Relaxed structures from a DFT study of an O vacancy in amorphous In-Ga-Zn oxide (In:Ga:Zn = 1:1:4)

They can include metastable forms and reference structures, such as a clean host or a free molecule. Learned potentials proposed many of the starting structures, and made any amorphous part.

A periodic cell (Ga12In12O83Zn48, charge +2), relaxed in r2SCAN:
155
Lattice="12.4919 0 0 0 12.4919 0 0 0 12.4919" pbc="T T T"
Zn 0.614 7.042 0.048
Ga 2.477 2.083 0.146
O 3.075 4.706 0.115
O 1.866 0.35 0.239
O 5.667 0.356 0.213
Zn 5.47 10.844 0.218
O 6.402 4.403 0.313
O 9.634 5.857 0.28
In 7.436 6.218 0.333
Zn 3.807 6.571 0.423
O 5.43 7.511 0.363
O 8.387 2.07 0.691
O 11.272 0.952 0.824
O 9.644 8.938 0.911
O 8.44 11.731 1.002
Zn 11.634 9.545 1.335
Zn 2.729 11.35 1.316
Ga 7.321 3.297 1.505
Zn 0.34 0.234 1.617
Zn 4.958 1.189 1.845
O 3.287 2.471 1.778
O 0.846 10.824 1.799
Ga 3.097 4.296 1.94
In 9.589 0.785 1.969
Zn 10.178 5.239 2.034
O 0.281 6.79 1.969
O 7.338 7.285 2.13
Zn 5.602 8.324 2.118
O 5.699 10.269 2.055
O 3.801 6.009 2.354
Ga 8.901 8.234 2.45
Zn 7.475 11.061 2.529
O 6.049 2.55 2.614
O 8.346 4.427 2.557
O 3.629 12.451 2.671
O 0.722 1.471 3.144
O 9.817 6.831 3.112
O 10.688 11.903 3.133
O 1.745 4.469 3.179
In 1.927 6.716 3.184
O 11.602 9.202 3.253
O 2.177 8.791 3.438
Zn 0.17 3.304 3.483
Zn 11.605 7.254 3.527
O 8.417 9.655 3.527
Ga 0.8 9.969 3.463
Zn 2.656 1.429 3.644
O 11.039 4.303 3.562
Zn 7.663 5.912 3.638
Zn 4.922 11.329 3.568
O 9.003 1.698 3.766
O 6.648 12.273 3.813
O 5.113 8.246 4.039
Zn 9.269 3.54 4.125
Zn 10.177 10.355 4.104
Zn 12.034 0.276 4.162
Zn 4.78 6.333 4.17
Ga 5.729 3.243 4.303
O 6.063 5.014 4.418
O 3.929 2.88 4.66
Zn 6.88 8.873 4.717
Ga 7.703 0.877 4.811
O 0.623 11.132 4.849
Zn 3.464 8.919 4.903
O 2.956 6.323 4.978
O 7.755 7.244 4.988
Zn 2.47 4.274 5.102
O 3.951 10.834 5.202
O 6.853 2.382 5.511
O 0.486 3.691 5.535
O 11.778 6.991 5.469
O 2.264 1.046 5.643
In 11.299 4.965 5.831
O 9.203 4.56 5.863
Zn 2.242 11.62 5.862
O 11.661 0.812 5.955
O 10.411 9.965 6.042
O 6.831 10.176 6.08
O 8.683 0.076 6.197
Zn 3.886 1.813 6.331
Zn 0.709 1.951 6.386
O 2.496 8.502 6.527
Ga 5.29 10.988 6.499
Ga 10.968 8.239 6.601
Zn 11.917 11.193 6.583
In 7.965 6.354 6.737
Zn 8.565 10.674 6.756
O 5.069 0.284 6.926
Zn 7.945 3.307 6.948
Ga 2.799 6.685 6.865
Ga 10.131 0.884 6.984
O 2.832 4.719 6.987
O 9.62 7.404 7.495
O 6.815 4.834 7.626
O 1.207 11.269 7.551
O 9.859 2.476 7.837
O 4.383 6.63 7.845
Zn 4.793 4.596 7.864
O 11.959 4.962 7.974
O 4.597 10.126 7.987
O 4.368 2.599 8.11
Zn 1.335 4.319 8.084
O 12.004 8.608 8.122
In 1.535 9.233 8.195
O 10.929 12.168 8.18
Ga 5.764 1.334 8.298
Zn 5.282 8.326 8.341
O 0.733 2.162 8.392
O 7.309 2.162 8.432
O 7.09 7.528 8.422
O 1.704 6.996 8.636
Zn 0.435 0.184 8.748
Zn 11.486 3.163 8.672
O 8.352 10.389 8.679
Zn 3.897 11.601 8.851
In 12.097 6.723 9.223
In 8.886 8.396 9.311
Zn 2.905 2.445 9.507
O 5.622 0.016 9.627
In 7.027 5.673 9.623
Zn 9.832 11.546 9.606
O 2.866 0.359 9.773
In 8.793 2.378 9.845
O 2.33 4.359 9.755
In 3.358 6.36 9.867
Zn 7.136 11.347 9.857
O 5.077 5.083 10.101
O 10.253 7.047 10.194
O 4.411 8.256 10.152
O 1.48 9.92 10.209
O 8.52 4.399 10.274
O 8.548 0.359 10.525
O 10.784 2.962 10.5
O 12.398 12.208 10.601
O 10.063 9.982 10.726
Zn 12.046 10.053 10.8
O 7.574 7.257 11.014
Zn 4.55 0.58 11.146
Zn 10.229 5.014 11.061
Zn 1.851 11.745 11.069
O 12.323 5.741 11.162
Zn 6.009 8.447 11.229
Zn 2.965 9.065 11.26
O 3.834 2.353 11.366
Zn 1.333 4.566 11.412
In 11.896 1.552 11.511
O 6.89 10.209 11.464
Zn 4.819 4.021 11.713
O 2.41 7.246 11.742
O 0.918 2.838 12.093
Zn 10.349 7.637 12.057
O 12.095 8.677 12.2
Zn 8.79 10.276 12.235
O 3.564 10.672 12.173
Zn 7.583 0.559 12.265

A periodic cell (Ga12In12O83Zn48, charge +2), relaxed in HSE06:
155
Lattice="12.4919 0 0 0 12.4919 0 0 0 12.4919" pbc="T T T"
Zn 0.622 7.053 0.049
Ga 2.474 2.092 0.142
O 3.076 4.713 0.118
O 1.87 0.361 0.238
O 5.671 0.362 0.204
Zn 5.467 10.853 0.225
O 6.416 4.403 0.316
O 9.616 5.854 0.275
In 7.425 6.218 0.335
Zn 3.802 6.583 0.429
O 5.429 7.514 0.375
O 8.392 2.068 0.715
O 11.267 0.947 0.815
O 9.634 8.932 0.907
O 8.445 11.735 1.012
Zn 11.623 9.546 1.337
Zn 2.724 11.358 1.308
Ga 7.323 3.297 1.513
Zn 0.343 0.247 1.61
Zn 4.945 1.204 1.825
O 3.279 2.486 1.769
O 0.845 10.831 1.802
Ga 3.085 4.306 1.935
In 9.597 0.78 1.969
Zn 10.154 5.235 2.037
O 0.309 6.795 1.981
O 7.338 7.275 2.126
Zn 5.608 8.333 2.126
O 5.7 10.275 2.059
O 3.784 6.015 2.354
Ga 8.896 8.224 2.441
Zn 7.476 11.056 2.538
O 6.045 2.55 2.607
O 8.342 4.417 2.573
O 3.633 12.46 2.666
O 0.713 1.472 3.149
O 9.82 6.834 3.099
O 10.684 11.903 3.135
O 1.751 4.476 3.184
In 1.938 6.724 3.192
O 11.608 9.2 3.248
Zn 0.177 3.317 3.483
Zn 11.602 7.253 3.52
O 2.169 8.791 3.454
O 8.42 9.64 3.52
Ga 0.799 9.971 3.456
Zn 2.649 1.426 3.644
O 11.04 4.302 3.561
Zn 7.641 5.906 3.638
Zn 4.925 11.348 3.57
O 9.014 1.687 3.762
O 6.659 12.268 3.825
O 5.116 8.245 4.048
Zn 9.285 3.531 4.124
Zn 10.179 10.344 4.097
Zn 12.033 0.268 4.165
Zn 4.767 6.337 4.176
Ga 5.723 3.236 4.293
O 6.04 5.005 4.398
O 3.931 2.876 4.666
Zn 6.892 8.858 4.728
Ga 7.714 0.878 4.807
O 0.623 11.125 4.843
Zn 3.459 8.923 4.91
O 2.946 6.333 4.986
O 7.744 7.219 5.002
Zn 2.472 4.28 5.105
O 3.955 10.836 5.206
O 6.858 2.382 5.493
O 0.478 3.696 5.539
O 11.761 6.98 5.466
O 2.265 1.041 5.646
In 11.303 4.963 5.83
O 9.221 4.555 5.87
Zn 2.233 11.617 5.863
O 11.659 0.8 5.96
O 10.416 9.953 6.039
O 6.835 10.178 6.075
O 8.686 0.08 6.197
Zn 3.893 1.799 6.326
Zn 0.704 1.949 6.374
Ga 5.295 10.981 6.496
Ga 10.967 8.229 6.598
O 2.506 8.504 6.551
Zn 11.914 11.188 6.577
In 7.977 6.351 6.747
Zn 8.562 10.679 6.765
O 5.069 0.274 6.939
Zn 7.934 3.313 6.938
Ga 2.797 6.687 6.876
Ga 10.133 0.876 6.986
O 2.827 4.729 6.987
O 9.609 7.417 7.488
O 6.82 4.847 7.626
O 1.196 11.256 7.553
O 9.864 2.462 7.838
Zn 4.791 4.602 7.866
O 4.378 6.627 7.852
O 11.958 4.964 7.976
O 4.623 10.128 7.989
O 4.379 2.598 8.104
Zn 1.336 4.314 8.083
O 12.009 8.575 8.114
In 1.516 9.226 8.194
O 10.919 12.159 8.179
Ga 5.773 1.337 8.291
Zn 5.283 8.317 8.347
O 0.723 2.165 8.376
O 7.313 2.165 8.421
O 7.1 7.516 8.434
O 1.704 6.995 8.645
Zn 0.412 0.184 8.738
Zn 11.483 3.163 8.671
O 8.356 10.375 8.688
Zn 3.934 11.614 8.846
In 12.1 6.711 9.226
In 8.888 8.388 9.298
Zn 2.93 2.452 9.513
O 5.642 0.031 9.625
In 7.024 5.667 9.623
Zn 9.825 11.549 9.613
O 2.892 0.359 9.78
In 8.798 2.376 9.82
O 2.337 4.363 9.751
In 3.358 6.367 9.863
Zn 7.139 11.342 9.869
O 5.078 5.099 10.106
O 10.253 7.055 10.181
O 4.416 8.248 10.155
O 1.473 9.922 10.197
O 8.509 4.384 10.251
O 8.546 0.374 10.522
O 10.776 2.951 10.497
O 12.404 12.238 10.6
O 10.07 9.993 10.732
Zn 12.048 10.046 10.804
O 7.566 7.232 11.019
Zn 4.56 0.593 11.139
Zn 10.198 5.014 11.06
Zn 1.85 11.761 11.057
O 12.328 5.753 11.159
Zn 6.013 8.433 11.237
Zn 2.965 9.071 11.245
O 3.837 2.361 11.375
Zn 1.331 4.564 11.399
In 11.89 1.564 11.517
O 6.885 10.205 11.47
Zn 4.819 4.034 11.717
O 2.418 7.248 11.737
Zn 10.343 7.635 12.049
O 0.915 2.838 12.088
O 12.088 8.675 12.209
Zn 8.787 10.277 12.24
O 3.562 10.669 12.175
Zn 7.596 0.567 12.277

A periodic cell (Ga12In12O83Zn48, charge +2), relaxed in r2SCAN:
155
Lattice="12.4919 0 0 0 12.4919 0 0 0 12.4919" pbc="T T T"
Zn 0.592 7.084 0.033
O 3.057 4.674 0.14
Ga 2.471 2.07 0.162
Zn 5.459 10.836 0.219
O 1.903 0.331 0.264
O 5.762 0.339 0.326
O 6.393 4.383 0.33
O 9.646 5.869 0.285
In 7.449 6.185 0.343
O 5.396 7.475 0.386
Zn 3.772 6.546 0.452
O 8.378 2.065 0.739
O 11.287 0.994 0.849
O 9.612 8.954 0.869
O 8.461 11.7 0.974
Zn 11.613 9.571 1.316
Zn 2.746 11.345 1.345
Ga 7.31 3.29 1.536
Zn 0.352 0.241 1.609
O 3.288 2.447 1.796
O 0.853 10.827 1.805
In 9.588 0.778 1.966
Zn 5.008 1.146 1.96
Ga 3.099 4.271 1.971
Zn 10.175 5.248 2.036
O 0.293 6.818 1.958
O 7.331 7.283 2.125
Zn 5.593 8.31 2.12
O 5.688 10.257 2.061
O 3.795 5.99 2.386
Ga 8.893 8.246 2.414
Zn 7.464 11.076 2.498
O 8.333 4.449 2.564
O 6.024 2.595 2.656
O 3.638 12.422 2.729
O 9.811 6.852 3.097
O 10.682 11.907 3.133
O 0.723 1.466 3.157
O 1.738 4.475 3.197
In 1.919 6.718 3.195
O 11.587 9.216 3.228
Zn 0.162 3.296 3.486
Zn 11.599 7.268 3.503
O 2.155 8.791 3.507
O 8.409 9.665 3.496
Ga 0.783 9.979 3.466
O 11.041 4.314 3.555
Zn 7.659 5.93 3.65
Zn 4.933 11.283 3.614
Zn 2.653 1.422 3.662
O 8.998 1.712 3.761
O 6.627 12.324 3.758
O 5.11 8.247 4.043
Zn 9.273 3.55 4.117
Zn 10.164 10.357 4.092
Zn 12.027 0.27 4.172
Zn 4.765 6.336 4.199
Ga 5.72 3.267 4.351
O 6.064 5.037 4.478
O 3.918 2.897 4.69
Zn 6.888 8.877 4.688
Ga 7.702 0.888 4.799
Zn 3.471 8.912 4.933
O 0.616 11.131 4.859
O 2.932 6.373 5.014
O 7.766 7.26 5
Zn 2.449 4.29 5.12
O 3.985 10.822 5.292
O 11.789 7.001 5.444
O 6.834 2.369 5.541
O 0.477 3.688 5.53
O 2.265 1.041 5.66
In 11.301 4.975 5.821
O 9.203 4.572 5.852
Zn 2.235 11.613 5.864
O 11.65 0.803 5.966
O 10.411 9.964 6.026
O 6.868 10.244 5.984
O 8.676 0.094 6.189
Zn 3.86 1.844 6.366
Zn 0.691 1.944 6.379
Ga 5.357 11.01 6.538
Ga 10.964 8.238 6.574
Zn 11.894 11.214 6.634
In 7.963 6.351 6.741
O 2.727 8.566 6.69
Zn 8.596 10.683 6.726
Zn 7.969 3.303 6.948
Ga 2.823 6.69 6.907
O 5.003 0.278 7.022
Ga 10.125 0.88 7.013
O 2.835 4.722 6.994
O 9.624 7.406 7.481
O 1.204 11.243 7.543
O 6.835 4.827 7.646
O 9.866 2.501 7.823
Zn 4.811 4.589 7.883
O 4.413 6.591 7.873
O 11.964 4.981 7.952
O 4.373 2.621 8.135
Zn 1.337 4.312 8.086
O 12.005 8.59 8.094
In 1.513 9.229 8.228
O 5.014 10.274 8.242
O 10.874 12.135 8.196
Ga 5.78 1.377 8.328
O 0.727 2.198 8.367
O 7.34 2.16 8.44
O 7.102 7.531 8.434
Zn 5.266 8.287 8.357
O 1.705 6.984 8.626
O 8.262 10.382 8.634
Zn 11.495 3.179 8.654
Zn 0.595 0.192 8.8
Zn 3.893 11.751 8.791
In 12.088 6.72 9.212
In 8.908 8.409 9.293
Zn 2.865 2.431 9.512
O 2.647 0.385 9.599
In 7.026 5.683 9.637
Zn 6.644 10.892 9.553
Zn 9.635 11.596 9.584
O 5.606 0.082 9.687
O 2.321 4.355 9.772
In 8.828 2.44 9.851
In 3.341 6.337 9.893
O 5.079 5.082 10.13
O 4.378 8.241 10.147
O 10.248 7.039 10.184
O 1.477 9.93 10.22
O 8.516 4.431 10.312
O 10.831 3.047 10.495
O 8.783 0.52 10.635
O 12.417 12.198 10.624
O 10 9.973 10.65
Zn 11.999 10.147 10.793
O 7.56 7.25 11.041
Zn 10.253 5.027 11.073
Zn 1.909 11.753 11.088
O 12.335 5.766 11.164
Zn 4.777 0.714 11.254
Zn 5.966 8.384 11.26
Zn 2.944 9.061 11.268
O 3.826 2.329 11.362
Zn 1.294 4.538 11.421
O 6.801 10.184 11.395
In 11.824 1.534 11.488
Zn 4.803 4.026 11.736
O 2.402 7.239 11.756
O 0.918 2.782 12.041
Zn 10.332 7.661 12.034
Zn 7.662 0.548 12.221
O 12.071 8.726 12.17
Zn 8.731 10.271 12.157
O 3.555 10.666 12.182

A periodic cell (Ga12In12O83Zn48, charge +2), relaxed in HSE06:
155
Lattice="12.4919 0 0 0 12.4919 0 0 0 12.4919" pbc="T T T"
Zn 0.598 7.098 0.034
O 3.061 4.684 0.14
Ga 2.467 2.084 0.155
Zn 5.456 10.846 0.221
O 1.902 0.347 0.264
O 5.749 0.348 0.301
O 6.407 4.378 0.331
O 9.63 5.862 0.281
In 7.44 6.179 0.353
O 5.389 7.484 0.402
Zn 3.764 6.561 0.455
O 11.279 0.977 0.835
O 8.384 2.06 0.759
O 9.599 8.947 0.866
O 8.458 11.703 0.981
Zn 11.6 9.573 1.318
Zn 2.738 11.356 1.34
Ga 7.315 3.286 1.542
Zn 0.353 0.255 1.61
O 3.28 2.467 1.785
O 0.853 10.836 1.812
Zn 4.983 1.169 1.919
In 9.593 0.77 1.964
Ga 3.083 4.285 1.963
Zn 10.153 5.242 2.04
O 0.317 6.822 1.97
O 7.329 7.272 2.124
Zn 5.597 8.323 2.129
O 5.686 10.267 2.062
O 3.773 6 2.384
Ga 8.886 8.235 2.407
Zn 7.465 11.068 2.508
O 6.025 2.582 2.647
O 8.331 4.437 2.577
O 3.64 12.436 2.722
O 9.811 6.853 3.087
O 10.679 11.907 3.134
O 0.712 1.468 3.166
O 1.742 4.482 3.202
In 1.926 6.727 3.204
O 11.592 9.213 3.224
Zn 0.169 3.309 3.49
Zn 11.595 7.267 3.497
O 2.145 8.791 3.519
O 8.412 9.648 3.492
Ga 0.781 9.98 3.462
O 11.043 4.314 3.558
Zn 4.938 11.314 3.615
Zn 2.644 1.421 3.664
Zn 7.638 5.92 3.652
O 9.01 1.7 3.757
O 6.649 12.304 3.786
Zn 9.288 3.539 4.118
O 5.113 8.247 4.052
Zn 10.167 10.346 4.087
Zn 12.022 0.262 4.181
Zn 4.754 6.34 4.198
Ga 5.715 3.256 4.335
O 6.038 5.024 4.446
O 3.92 2.89 4.691
Zn 6.901 8.861 4.701
Ga 7.716 0.889 4.799
Zn 3.468 8.916 4.937
O 0.614 11.125 4.856
O 2.924 6.379 5.019
O 7.749 7.23 5.016
Zn 2.453 4.295 5.123
O 3.99 10.825 5.294
O 11.772 6.99 5.442
O 6.841 2.372 5.521
O 0.473 3.696 5.539
O 2.267 1.038 5.665
In 11.304 4.974 5.823
O 9.222 4.567 5.862
Zn 2.227 11.611 5.861
O 11.652 0.797 5.976
O 10.418 9.956 6.025
O 6.871 10.23 5.997
O 8.681 0.1 6.193
Zn 3.87 1.831 6.359
Zn 0.69 1.945 6.374
Ga 5.362 10.999 6.537
Ga 10.968 8.233 6.571
Zn 11.893 11.214 6.641
O 2.716 8.565 6.697
Zn 8.597 10.69 6.735
In 7.98 6.352 6.756
Zn 7.958 3.312 6.939
Ga 2.825 6.695 6.912
O 5.01 0.268 7.027
Ga 10.131 0.873 7.02
O 2.838 4.733 6.994
O 9.617 7.425 7.475
O 1.205 11.233 7.548
O 6.843 4.844 7.646
O 9.877 2.487 7.83
Zn 4.814 4.597 7.887
O 4.409 6.597 7.877
O 11.964 4.983 7.958
O 4.384 2.617 8.128
Zn 1.341 4.323 8.083
O 12.015 8.562 8.087
In 1.502 9.221 8.223
O 5.023 10.269 8.238
O 10.863 12.124 8.196
Ga 5.791 1.379 8.32
O 0.735 2.201 8.362
O 7.343 2.168 8.428
Zn 5.28 8.28 8.368
O 7.119 7.52 8.456
O 1.706 6.981 8.629
O 8.264 10.372 8.641
Zn 11.501 3.176 8.658
Zn 0.614 0.193 8.804
Zn 3.918 11.767 8.777
In 12.091 6.711 9.215
In 8.918 8.412 9.281
Zn 2.881 2.441 9.508
O 2.67 0.383 9.612
In 7.031 5.675 9.643
Zn 6.643 10.888 9.56
Zn 9.626 11.599 9.591
O 5.619 0.092 9.678
In 8.835 2.433 9.828
O 2.327 4.366 9.769
In 3.343 6.344 9.886
O 5.082 5.096 10.129
O 10.248 7.048 10.171
O 4.385 8.232 10.151
O 1.471 9.927 10.206
O 8.517 4.415 10.283
O 10.829 3.028 10.496
O 8.755 0.53 10.619
O 12.424 12.219 10.625
O 9.999 9.977 10.653
Zn 11.998 10.145 10.792
Zn 10.231 5.023 11.073
O 7.549 7.215 11.056
Zn 1.908 11.756 11.089
Zn 4.756 0.713 11.232
O 12.335 5.778 11.16
Zn 5.971 8.366 11.27
Zn 2.946 9.066 11.251
O 3.823 2.338 11.364
Zn 1.293 4.542 11.409
O 6.792 10.174 11.398
In 11.832 1.542 11.497
Zn 4.805 4.037 11.734
O 2.406 7.243 11.748
Zn 10.323 7.658 12.027
O 0.911 2.794 12.052
Zn 7.665 0.558 12.231
O 12.061 8.729 12.177
Zn 8.722 10.268 12.162
O 3.547 10.672 12.179

A periodic cell (Ga12In12O83Zn48, charge +2), relaxed in r2SCAN:
155
Lattice="12.4919 0 0 0 12.4919 0 0 0 12.4919" pbc="T T T"
Zn 0.568 6.986 0.12
O 1.859 0.516 0.186
Ga 2.674 2.124 0.171
Zn 5.361 10.722 0.227
O 1.652 3.668 0.347
O 9.88 5.877 0.345
O 5.721 0.212 0.412
O 6.428 4.4 0.411
O 4.913 8.322 0.434
In 7.768 5.965 0.504
Zn 3.782 6.894 0.578
O 8.525 2.17 0.818
O 9.589 8.995 0.826
O 11.355 1.204 0.879
O 8.495 11.818 0.885
Zn 11.592 9.655 1.283
Zn 2.735 11.439 1.298
Zn 0.417 0.4 1.575
Ga 7.336 3.278 1.607
O 3.448 2.481 1.841
O 0.836 10.933 1.765
Ga 2.645 4.149 1.869
In 9.65 0.844 2.001
Zn 5.021 1.129 1.963
O 3.429 5.792 1.976
O 0.233 6.691 2.033
O 7.246 7.33 2.031
Zn 10.358 5.345 2.15
O 5.744 10.355 2.131
Zn 5.545 8.416 2.246
Ga 8.831 8.291 2.35
Zn 7.492 11.188 2.427
O 8.352 4.58 2.51
O 6.147 2.472 2.719
O 3.6 12.425 2.747
O 10.683 11.917 3.108
O 0.747 1.503 3.207
O 9.724 6.938 3.162
O 11.595 9.259 3.182
In 1.935 6.651 3.251
O 1.679 4.428 3.387
O 2.124 8.758 3.438
Ga 0.806 10.012 3.396
Zn 11.568 7.339 3.517
O 8.393 9.69 3.477
Zn 7.49 5.98 3.601
Zn 4.96 11.35 3.643
Zn 2.688 1.442 3.706
Zn 0.133 3.277 3.663
O 11.054 4.364 3.696
O 9.05 1.813 3.777
O 6.702 12.312 3.826
Zn 9.238 3.66 4.136
O 5.098 8.29 4.124
Zn 10.161 10.371 4.075
Zn 12.049 0.253 4.15
Ga 5.673 3.286 4.306
O 5.886 5.059 4.261
Zn 6.924 8.96 4.674
Ga 7.738 0.966 4.788
O 3.927 2.847 4.76
O 0.642 11.134 4.818
Zn 3.413 8.924 4.887
O 2.968 6.327 5.032
Zn 5.129 6.568 5.143
O 7.329 7.15 5.126
Zn 2.582 4.307 5.195
O 3.983 10.806 5.284
O 11.816 7.026 5.439
O 6.865 2.461 5.487
O 2.278 1.018 5.688
O 0.542 3.733 5.711
O 11.647 0.836 5.932
O 9.22 4.628 5.908
In 11.34 5.005 5.898
Zn 2.249 11.594 5.862
O 10.452 10.004 6.008
O 8.78 0.135 6.112
O 6.886 10.216 6.073
Zn 3.892 1.779 6.409
Zn 0.71 1.905 6.394
Ga 11.043 8.295 6.544
O 2.648 8.554 6.634
Ga 5.327 10.935 6.564
Zn 11.921 11.267 6.597
Zn 8.61 10.781 6.701
In 8.04 6.336 6.804
Zn 7.999 3.274 6.919
Ga 2.874 6.702 6.918
O 4.976 0.202 7.029
Ga 10.155 0.942 7.038
O 2.962 4.746 7.143
O 4.761 6.683 7.176
O 9.63 7.527 7.391
O 1.202 11.222 7.527
O 6.948 4.77 7.752
O 9.907 2.53 7.937
Zn 4.898 4.589 7.892
Zn 1.343 4.206 8.017
O 11.969 4.996 8.011
O 7.478 1.799 8.138
O 12.055 8.563 8.103
O 4.455 2.569 8.167
In 1.565 9.229 8.228
O 10.938 12.171 8.178
Ga 5.81 1.27 8.345
Zn 5.284 8.163 8.329
O 4.952 10.155 8.25
O 0.711 2.178 8.354
O 1.84 6.927 8.633
O 7.2 7.524 8.573
O 8.29 10.476 8.622
Zn 0.613 0.182 8.811
Zn 11.505 3.173 8.768
Zn 3.858 11.702 8.813
In 12.114 6.736 9.209
In 9.011 8.526 9.205
O 2.579 0.367 9.542
Zn 2.93 2.37 9.511
Zn 6.577 10.749 9.518
Zn 9.701 11.592 9.54
O 5.55 12.42 9.635
In 7.133 5.692 9.712
In 8.487 2.429 9.819
O 2.14 4.196 9.865
O 5.089 5.017 9.977
In 3.193 6.089 10.078
O 4.377 7.958 10.095
O 10.209 7.101 10.152
O 1.534 9.845 10.214
O 8.727 4.427 10.265
O 10.025 9.989 10.644
O 12.423 12.084 10.648
O 9.306 0.683 10.691
O 11.485 3.162 10.736
Zn 12.07 10.085 10.803
O 6.723 2.127 10.954
Zn 10.38 5.017 11.101
O 12.302 5.834 11.135
Zn 1.964 11.757 11.091
Zn 5.136 0.878 11.229
Zn 0.716 4.123 11.228
Zn 3.016 8.974 11.248
O 3.904 2.377 11.32
O 7.422 7.036 11.289
Zn 5.959 8.267 11.295
In 11.245 1.17 11.369
Zn 5.521 3.637 11.355
O 6.783 10.101 11.359
O 2.37 7.093 11.785
Zn 10.362 7.72 11.99
Zn 8.663 10.311 12.122
O 3.431 10.697 12.124
O 12.112 8.699 12.211
Zn 7.619 0.791 12.273

A periodic cell (Ga12In12O83Zn48, charge +2), relaxed in HSE06:
155
Lattice="12.4919 0 0 0 12.4919 0 0 0 12.4919" pbc="T T T"
Zn 0.572 6.993 0.112
O 1.865 0.528 0.189
Ga 2.675 2.134 0.17
Zn 5.358 10.725 0.231
O 1.653 3.673 0.344
O 9.849 5.865 0.34
O 5.711 0.217 0.405
O 6.446 4.394 0.423
O 4.917 8.308 0.45
In 7.75 5.97 0.5
Zn 3.773 6.889 0.554
O 8.529 2.166 0.842
O 9.58 8.984 0.822
O 11.34 1.174 0.864
O 8.489 11.817 0.899
Zn 11.594 9.641 1.284
Zn 2.728 11.444 1.298
Zn 0.417 0.409 1.569
Ga 7.345 3.277 1.625
O 3.447 2.494 1.83
O 0.838 10.936 1.771
Ga 2.643 4.157 1.864
In 9.654 0.832 2.002
Zn 5.011 1.142 1.952
O 3.431 5.793 1.961
O 0.283 6.719 2.037
O 7.252 7.318 2.032
O 5.739 10.359 2.134
Zn 10.304 5.326 2.156
Ga 8.835 8.279 2.346
Zn 5.551 8.423 2.255
Zn 7.489 11.176 2.446
O 8.346 4.569 2.543
O 6.143 2.475 2.719
O 3.604 12.435 2.745
O 9.745 6.942 3.143
O 10.678 11.919 3.117
O 0.736 1.506 3.205
In 1.969 6.662 3.244
O 11.606 9.254 3.177
O 1.691 4.439 3.383
Ga 0.809 10.011 3.393
Zn 11.584 7.328 3.502
O 2.127 8.763 3.453
O 8.398 9.67 3.475
Zn 7.448 5.971 3.596
Zn 4.961 11.365 3.646
Zn 2.677 1.439 3.706
Zn 0.145 3.295 3.657
O 11.054 4.363 3.693
O 9.055 1.799 3.771
O 6.708 12.311 3.839
O 5.108 8.288 4.137
Zn 10.171 10.357 4.067
Zn 12.049 0.251 4.155
Zn 9.256 3.642 4.15
Ga 5.669 3.28 4.305
O 5.856 5.053 4.26
Zn 6.941 8.941 4.696
Ga 7.746 0.968 4.788
O 3.929 2.843 4.765
O 0.64 11.13 4.813
Zn 3.417 8.924 4.898
O 2.958 6.339 5.037
O 7.334 7.126 5.136
Zn 2.586 4.316 5.192
Zn 5.126 6.568 5.153
O 3.986 10.808 5.29
O 11.799 7.018 5.435
O 6.879 2.47 5.474
O 2.271 1.017 5.689
O 0.536 3.74 5.705
O 11.644 0.835 5.937
O 9.243 4.627 5.922
In 11.349 5.007 5.889
Zn 2.24 11.595 5.858
O 10.457 9.997 6.004
O 8.773 0.15 6.128
O 6.888 10.221 6.071
Zn 3.888 1.769 6.404
Zn 0.702 1.913 6.388
Ga 11.04 8.29 6.537
Ga 5.329 10.928 6.565
Zn 11.919 11.268 6.596
O 2.656 8.555 6.656
Zn 8.608 10.792 6.704
In 8.06 6.331 6.805
Zn 7.996 3.284 6.923
Ga 2.874 6.703 6.922
O 4.975 0.194 7.033
Ga 10.16 0.939 7.045
O 2.959 4.752 7.141
O 4.755 6.682 7.182
O 9.618 7.545 7.382
O 1.201 11.21 7.527
O 6.956 4.791 7.747
Zn 4.899 4.593 7.895
O 9.905 2.512 7.954
Zn 1.343 4.217 8.022
O 11.966 4.997 8.008
O 7.463 1.829 8.148
O 12.058 8.532 8.092
O 4.455 2.566 8.16
In 1.547 9.221 8.219
O 10.935 12.161 8.172
Ga 5.808 1.273 8.332
O 0.713 2.183 8.347
Zn 5.29 8.156 8.337
O 4.966 10.157 8.251
O 1.837 6.916 8.63
O 7.213 7.522 8.582
O 8.295 10.473 8.625
Zn 0.628 0.181 8.811
Zn 11.504 3.171 8.766
Zn 3.878 11.718 8.81
In 12.1 6.724 9.205
In 9.014 8.532 9.19
O 2.588 0.366 9.547
Zn 2.942 2.377 9.513
Zn 6.58 10.752 9.52
Zn 9.707 11.593 9.541
O 5.565 12.434 9.629
In 7.137 5.694 9.703
In 8.481 2.423 9.821
O 2.144 4.205 9.868
O 5.093 5.025 9.978
In 3.192 6.093 10.063
O 10.201 7.114 10.136
O 4.376 7.952 10.096
O 8.717 4.418 10.245
O 1.529 9.842 10.194
O 10.021 9.989 10.641
O 12.421 12.095 10.648
O 9.319 0.696 10.681
O 11.489 3.154 10.738
Zn 12.069 10.087 10.799
O 6.735 2.133 10.971
Zn 10.363 5.002 11.107
O 12.283 5.84 11.128
Zn 1.964 11.766 11.094
Zn 5.147 0.894 11.221
Zn 0.712 4.137 11.227
Zn 3.008 8.976 11.228
O 3.906 2.384 11.324
O 7.392 7.01 11.289
Zn 5.953 8.267 11.308
In 11.242 1.173 11.365
Zn 5.531 3.643 11.36
O 6.779 10.098 11.359
O 2.372 7.084 11.764
Zn 10.355 7.716 11.978
Zn 8.662 10.311 12.129
O 3.423 10.691 12.126
O 12.103 8.699 12.206
Zn 7.611 0.8 12.302
